Relaxed surfaces of CaMoO4 (I41/a)

Miller indices refer to the conventional cell with roughly a = 5.2 Å, c = 11.4 Å. A slab's termination, or an adsorbate's site, needn't be the most stable one. Unless it was free, the lattice is the bulk crystal's, which may come from another functional.

A (112) slab (8 Ca, 8 Mo and 32 O atoms), relaxed in r2SCAN+U:
48
Lattice="6.7832 0 0 0 7.3942 0 0 0 27.8092" pbc="T T F"
O 3.513 0.76 7.544
O 6.592 0.467 8.436
O 1.988 6.034 8.654
O 6.157 4.938 8.857
Mo 3.705 0.976 9.211
Mo 0.37 6.399 9.227
O 4.672 2.499 9.388
Ca 0.194 2.673 9.371
Ca 3.829 4.754 9.404
O 2.105 1.394 9.916
O 4.388 6.894 10.022
O 1.689 4.199 10.61
O 0.36 6.732 10.998
O 4.497 4.253 11.577
O 6.667 2.412 11.676
O 4.088 1.342 12.097
Ca 1.711 0.905 12.308
Mo 1.682 4.61 12.343
Ca 5.115 6.496 12.329
Mo 5.079 2.781 12.388
O 2.688 6.058 12.563
O 0.085 4.924 13.063
O 2.333 3.18 13.175
O 6.459 0.605 13.676
O 5.093 3.092 14.133
O 2.435 0.517 14.634
O 4.683 6.168 14.746
O 2.08 5.033 15.246
Mo 6.473 0.916 15.422
Ca 3.057 2.792 15.501
Ca 6.436 4.595 15.48
Mo 3.086 6.481 15.466
O 0.68 2.355 15.712
O 4.884 1.285 16.134
O 0.271 6.838 16.233
O 4.408 4.359 16.811
O 3.08 6.893 17.199
O 0.38 4.197 17.787
O 2.663 2.303 17.893
Ca 4.574 1.025 18.438
O 0.096 1.198 18.422
Ca 0.939 6.337 18.405
Mo 1.063 2.722 18.598
Mo 4.398 4.692 18.582
O 5.394 6.153 18.952
O 2.78 5.057 19.156
O 4.959 3.231 19.373
O 1.255 2.937 20.265

A (101) slab (6 Ca, 6 Mo and 24 O atoms), relaxed in r2SCAN+U:
36
Lattice="5.2285 0 0 -2.6143 6.2592 0 0 0 28.0842" pbc="T T F"
O 2.388 3.017 7.406
Ca 3.874 1.24 7.824
O 0.712 5.284 7.817
O -1.995 6.222 8.333
Mo 1.35 3.831 8.572
O -0.05 2.758 8.905
O 2.573 1.429 9.667
Mo 1.304 0.197 9.924
O 2.18 4.21 10.115
O -0.483 5.051 10.638
O -0.015 0.749 10.987
Ca 3.931 2.827 11.077
Ca 1.31 5.364 12.238
O 2.547 1.136 12.347
O 0.516 3.109 12.703
O 3.124 3.932 13.065
Mo 1.298 1.701 13.466
O 0.031 0.495 13.763
O -0.031 5.472 14.321
Mo -1.298 4.266 14.618
O 2.105 2.035 15.019
O -0.516 2.858 15.381
O 2.681 4.831 15.737
Ca 3.919 0.603 15.847
Ca 1.298 3.14 17.008
O 0.015 5.218 17.097
O 0.483 0.916 17.446
O 3.048 1.757 17.969
Mo -1.304 5.77 18.161
O 2.655 4.538 18.418
O 0.05 3.209 19.179
Mo 3.878 2.136 19.512
O -0.619 6.004 19.751
O 4.516 0.683 20.267
Ca 1.355 4.727 20.26
O 2.84 2.95 20.679

A (001) slab (4 Ca, 4 Mo and 16 O atoms), relaxed in r2SCAN+U:
24
Lattice="5.2285 0 0 0 5.2285 0 0 0 25.4803" pbc="T T F"
O 0.874 0.152 7.551
O 4.354 2.462 7.551
Mo 0 1.307 8.53
Ca 2.614 3.921 8.581
O 3.942 0.412 9.434
O 1.287 2.203 9.434
O 3.967 3.074 10.364
O 1.261 4.769 10.364
Ca 2.614 1.307 11.304
Mo 0 3.921 11.3
O 0.795 2.671 12.273
O 4.434 5.172 12.273
O 3.409 2.671 13.207
O 1.819 5.172 13.207
Ca 0 1.307 14.177
Mo 2.614 3.921 14.18
O 1.353 3.074 15.117
O 3.875 4.769 15.117
O 1.327 0.412 16.047
O 3.901 2.203 16.047
Ca 0 3.921 16.899
Mo 2.614 1.307 16.951
O 3.489 0.152 17.929
O 1.74 2.462 17.929

A (114) slab (10 Ca, 10 Mo and 40 O atoms), relaxed in r2SCAN+U:
60
Lattice="7.3942 0 0 3.6971 9.3283 0 0 0 28.4655" pbc="T T F"
O 7.217 4.565 7.583
Mo 6.674 4.404 9.19
O 7.011 7.411 9.302
Ca 2.839 4.642 9.356
O 5.068 5.278 9.44
O 6.449 2.692 9.471
O 9.965 6.977 9.61
O 2.9 2.326 9.759
O 8.102 4.909 10.202
O 4.961 0.128 10.265
Ca 4.817 7.497 10.264
Mo 8.44 7.727 10.268
O 5.944 9.27 11.347
Mo 2.697 1.669 11.365
Ca 6.338 1.607 11.505
O 3.218 4.504 11.624
O 8.045 7.187 11.943
O 1.239 2.472 11.993
O 6.069 3.966 11.991
O 10.571 8.551 11.995
O 4.158 1.917 12.382
O 5.021 6.547 12.381
Ca 8.328 4.824 12.543
Mo 4.657 4.818 12.613
Ca 6.518 8.045 13.619
Mo 10.2 7.989 13.637
O 2.508 6.235 13.768
O 6.824 1.555 13.871
O 6.759 5.645 14.207
O 8.747 8.851 14.204
O 2.344 1.014 14.262
O 4.332 4.22 14.259
O 4.267 8.31 14.595
O 8.583 3.63 14.698
Ca 4.574 1.82 14.847
Mo 0.892 1.876 14.829
Ca 2.763 5.041 15.922
Mo 6.434 5.047 15.853
O 6.07 3.318 16.085
O 6.934 7.948 16.084
O 7.914 1.314 16.47
O 3.047 2.677 16.523
O 5.023 5.899 16.475
O 9.853 7.393 16.472
O 7.874 5.361 16.842
Ca 4.754 8.258 16.961
O 5.147 0.595 17.119
Mo 8.395 8.196 17.1
O 2.433 0.409 18.201
Mo 2.652 2.137 18.197
Ca 6.274 2.368 18.201
O 2.99 4.956 18.264
O 8.191 7.539 18.707
O 8.52 2.888 18.855
O 6.024 4.587 19.025
O 4.642 7.172 18.994
Ca 8.252 5.223 19.109
O 4.08 2.454 19.163
Mo 4.418 5.46 19.276
O 3.874 5.3 20.883

A (123) slab (12 Ca, 12 Mo and 48 O atoms), relaxed in r2SCAN+U:
72
Lattice="6.7832 0 0 -2.0151 11.5163 0 0 0 28.6486" pbc="T T F"
O 1.998 3.418 7.563
O 5.051 3.174 8.418
Ca 5.511 5.491 8.844
O 0.38 1.464 9.119
Mo 2.192 3.993 9.144
O 3.292 5.388 9.063
O -0.296 7.598 9.329
O 4.526 0.499 9.631
Mo 5.558 1.989 9.597
O 0.576 4.576 9.716
Ca 2.19 0.503 10.195
O 2.804 2.689 10.261
O 2.833 7.76 10.443
O 0.922 9.788 10.675
Ca 3.261 10.066 10.779
Mo -0.037 8.288 10.918
O 5.098 6.055 11.068
O 5.554 2.831 11.19
O 0.027 0.304 11.524
Mo 3.448 6.546 11.549
O 5.203 8.93 11.532
O 2.479 5.062 11.77
Ca 0.111 4.726 12.059
O 0.647 7.161 12.124
O 2.858 0.559 12.417
Ca 3.492 2.977 12.543
O 1.064 2.608 12.911
Mo 0.033 1.175 13.079
O 2.991 10.373 13.064
O 3.482 7.339 13.151
O 4.857 4.758 13.441
O 5.22 1.672 13.681
Mo 1.401 10.928 13.652
O 0.406 9.465 13.756
Ca 4.817 9.145 14.128
O 0.674 0.01 14.264
O 0.802 4.995 14.384
Ca 1.427 7.377 14.52
O -0.945 7.057 14.893
O 3.039 3.334 14.967
Mo 4.843 5.594 14.997
O 3.402 0.248 15.207
O 2.762 9.183 15.498
Mo 1.442 3.831 15.569
O 3.253 6.149 15.584
O 0.412 2.397 15.738
Ca 4.768 2.029 16.105
O 5.402 4.447 16.232
O -1.187 9.361 16.524
Ca 1.365 0.279 16.59
O 3.765 11.461 16.878
O 1.449 4.702 17.124
O 1.041 7.592 17.117
Mo 2.796 9.977 17.099
O 2.705 2.175 17.458
O 1.146 10.467 17.581
Mo -0.502 8.234 17.731
Ca 2.983 6.456 17.87
O 5.322 6.734 17.973
O 3.411 8.762 18.206
O 5.455 2.317 18.388
Ca -0.714 4.503 18.454
O 0.9 0.43 18.933
O 3.734 4.507 19.017
Mo 2.701 3.017 19.052
O -0.243 8.924 19.319
Mo 6.067 1.012 19.504
O 1.096 3.542 19.53
O 2.952 11.134 19.586
Ca 0.733 11.031 19.805
O 3.208 1.832 20.231
O 6.261 1.588 21.086

A (213) slab (12 Ca, 12 Mo and 48 O atoms), relaxed in r2SCAN+U:
72
Lattice="6.7832 0 0 2.0151 11.5163 0 0 0 28.0161" pbc="T T F"
O 3.45 2.089 7.608
O 7.865 10.4 7.898
O 3.815 11.253 7.995
O 6.48 1.668 8.421
Ca 5.656 9.969 8.461
Mo 2.212 11.507 8.678
Mo 3.667 1.883 9.274
O 3.798 8.898 9.509
O 4.254 0.224 9.695
O 4.636 3.301 9.856
Ca 6.947 3.416 9.894
O 6.162 5.737 9.969
O 2.076 2.093 10.069
O 2.001 6.776 10.058
O 6.611 8.625 10.18
Ca 3.808 5.357 10.534
O 2.296 11.268 10.473
Mo 7.173 7.017 10.709
Mo 3.735 8.833 11.248
O 1.669 4.549 11.509
O 4.42 7.24 11.702
Ca 7.143 10.629 11.696
O 4.743 10.183 11.837
O 6.674 2.534 12.042
O 2.11 8.947 11.988
Ca 1.701 0.877 12.177
O 4.089 1.387 12.153
O 4.499 4.31 12.471
O 7.1 6.891 12.491
Mo 5.087 2.671 12.839
Mo 1.678 4.428 13.287
O 6.445 0.234 13.411
O 2.329 2.828 13.689
Ca 5.113 6.263 13.831
O 2.681 5.773 13.871
O 6.7 9.668 13.954
O 6.867 4.575 14.062
O 4.102 8.47 14.145
Ca 1.67 7.98 14.185
O 4.454 11.415 14.327
O 5.106 2.492 14.605
Mo 5.105 9.815 14.729
Mo 6.464 0.056 15.177
O 6.467 7.351 15.525
O 2.285 9.933 15.545
Ca 3.067 1.849 15.839
O 0.679 1.339 15.863
O 4.878 0.192 15.974
O 4.673 5.296 16.028
O 2.04 4.06 16.18
Ca 6.423 3.614 16.32
O 2.363 7.003 16.315
O 5.114 9.694 16.507
Mo 3.048 5.409 16.768
Mo 6.393 7.226 17.307
O 4.487 2.975 17.543
Ca 2.975 8.886 17.482
O 6.955 5.618 17.836
O 2.692 0.633 17.947
O 4.783 7.467 17.958
O 7.405 8.505 18.047
Ca 6.619 10.827 18.122
O 2.147 10.941 18.161
O 0.514 2.503 18.321
O 2.986 5.344 18.507
Mo 1.101 0.843 18.742
Mo 4.571 2.736 19.339
O 5.071 1.058 19.595
Ca 1.128 4.274 19.555
O 2.968 2.99 20.021
O 5.702 3.842 20.118
O 1.318 0.637 20.408

A (213) slab (12 Ca, 12 Mo and 48 O atoms), relaxed in r2SCAN+U:
72
Lattice="6.7832 0 0 2.0151 11.5163 0 0 0 30.0063" pbc="T T F"
O 3.341 1.743 7.644
Mo 3.633 1.704 9.314
O 3.56 9.093 9.556
O 4.571 0.27 9.71
O 4.646 3.187 9.695
Ca 6.971 3.395 10.03
O 6.169 5.618 10.004
O 1.996 6.749 10.043
O 1.999 1.837 10.134
O 6.569 8.534 10.319
Ca 3.841 5.332 10.432
Mo 7.171 6.948 10.715
Mo 3.717 8.878 11.222
O 1.705 4.477 11.49
O 4.37 7.224 11.626
Ca 6.965 10.514 11.618
O 4.675 10.289 11.826
O 2.098 9.118 11.977
O 6.677 2.448 12.062
O 4.079 1.365 12.179
Ca 1.765 0.93 12.372
O 4.531 4.257 12.403
O 7.172 6.809 12.513
Mo 5.087 2.633 12.864
Mo 1.688 4.439 13.277
O 6.421 0.219 13.472
O 2.352 2.85 13.712
Ca 5.12 6.269 13.714
O 2.703 5.77 13.854
O 6.867 4.533 14.038
O 6.679 9.676 13.961
Ca 1.713 8.04 14.132
O 4.106 8.479 14.112
O 4.469 11.428 14.41
O 5.071 2.496 14.63
Mo 5.1 9.803 14.762
Mo 6.451 0.045 15.244
O 6.481 7.352 15.377
O 2.314 9.936 15.596
O 0.662 1.369 15.894
Ca 3.055 1.807 15.874
O 4.872 0.172 16.046
O 4.684 5.315 15.968
O 2.065 4.078 16.153
Ca 6.432 3.578 16.292
O 2.416 6.998 16.294
O 5.131 9.629 16.534
Mo 3.08 5.409 16.73
Mo 6.464 7.215 17.143
O 4.379 3.038 17.493
O 7.021 5.591 17.603
Ca 3.003 8.918 17.634
O 7.472 8.483 17.828
O 4.875 7.399 17.944
O 2.67 0.73 18.029
O 2.108 11.075 18.18
O 7.181 2.623 18.381
Ca 6.601 10.85 18.388
O 3.064 5.371 18.517
Mo 1.051 0.97 18.784
Mo 4.381 2.9 19.292
Ca 0.927 4.516 19.574
O 4.983 1.314 19.687
O 2.769 8.011 19.872
O 2.772 3.099 19.964
O 5.383 4.23 20.002
Ca 4.58 6.452 19.977
O 6.905 6.66 20.311
O 6.981 9.578 20.296
O 1.208 0.754 20.451
Mo 7.918 8.143 20.693
O 1.427 8.105 22.362

A (110) slab (6 Ca, 6 Mo and 24 O atoms), relaxed in r2SCAN+U:
36
Lattice="6.7832 0 0 -2.753 6.1994 0 0 0 27.1711" pbc="T T F"
O 0.754 0.397 7.645
O 3.271 0.907 8.616
Mo 1.764 0.031 8.959
Ca 3.965 3.089 9.12
O -0.892 4.397 9.141
O 3.04 5.228 9.443
O 1.089 0.854 10.429
O 5.191 1.72 10.448
Mo 2.394 6.154 10.778
Ca 0.303 3.111 10.864
O 0.762 5.512 11.107
O 2.722 3.237 11.177
O -1.487 3.78 12.298
O 3.327 5.892 12.273
Ca 1.692 0.022 12.623
Mo 3.7 3.083 12.658
O 3.751 1.352 13.023
O 0.959 2.308 13.06
O 3.071 3.891 14.112
O 0.279 4.847 14.148
Mo 0.33 3.117 14.513
Ca 2.338 6.178 14.548
O 0.703 0.308 14.898
O 5.517 2.419 14.873
O 1.308 2.962 15.994
O 3.268 0.687 16.064
Ca 3.727 3.088 16.307
Mo 1.636 0.045 16.393
O -1.16 4.479 16.723
O 2.941 5.345 16.742
O 0.991 0.971 17.728
O 4.923 1.802 18.03
Ca 0.065 3.11 18.051
Mo 2.266 6.168 18.212
O 0.759 5.293 18.555
O 3.276 5.803 19.526
